Relaxed structures: P-3m1 Sm2O2S(0001) on Fd-3m Si(111)

1 cell of Sm2O2S(0001) on 1 of Si(111), with [1-210] along [10-1]; the film is strained by −1.3% and −1.3% in the plane and +1.0% along its normal. The learned potential PET-MAD placed the film on the substrate, for up to three pairs of terminations. DFT then relaxed up to 6 Å on each side of the interface, with the rest of the substrate held and the rest of the film rigid, and the same atoms of each slab alone.

The interface (1 H, 6 O, 3 S, 16 Si and 6 Sm atoms), relaxed in r2SCAN+rVV10:
32
Lattice="3.8403 0 0 -1.9202 3.3258 0 0 0 57.6" pbc="T T F"
H 0.012 0.006 6.777
Si 0.009 0.004 8.271
Si 1.928 1.111 9.027
Si 1.929 1.112 11.376
Si 0.01 2.22 12.155
Si 0 2.217 14.502
Si 0 0 15.286
Si 0 0 17.638
Si 1.92 1.109 18.422
Si 1.92 1.109 20.773
Si 0 2.217 21.557
Si 0 2.217 23.909
Si 0 0 24.693
Si 3.832 0.003 27.046
Si 1.907 1.114 27.811
Si 1.898 1.12 30.168
Si -0.025 2.231 30.853
O -0.036 2.233 32.555
Sm 1.903 1.113 33.436
S 3.82 0.006 35.181
Sm -0.022 2.225 37.098
O 1.902 1.114 37.7
O -0.019 2.223 39.455
Sm 1.901 1.114 40.069
S 3.822 0.006 41.972
Sm -0.019 2.223 43.875
O 1.902 1.114 44.489
O -0.019 2.223 46.244
Sm 1.901 1.111 46.789
S 3.82 0.004 48.65
Sm -0.019 2.221 50.513
O 1.902 1.113 51.087

The strained slab of P-3m1 Sm2O2S(0001) alone (6 O, 3 S and 6 Sm atoms), relaxed in r2SCAN+rVV10:
15
Lattice="3.8403 0 0 -1.9202 3.3258 0 0 0 32" pbc="T T F"
O -0.004 2.208 6.697
Sm 1.916 1.1 7.31
S 1.916 3.317 9.216
Sm -0.004 2.209 11.12
O 1.916 1.1 11.728
O -0.004 2.209 13.484
Sm 1.916 1.1 14.097
S 1.916 3.317 16
Sm -0.004 2.209 17.903
O 1.916 1.1 18.517
O -0.004 2.209 20.273
Sm 1.915 1.097 20.817
S 1.914 3.316 22.678
Sm -0.004 2.207 24.542
O 1.916 1.099 25.115
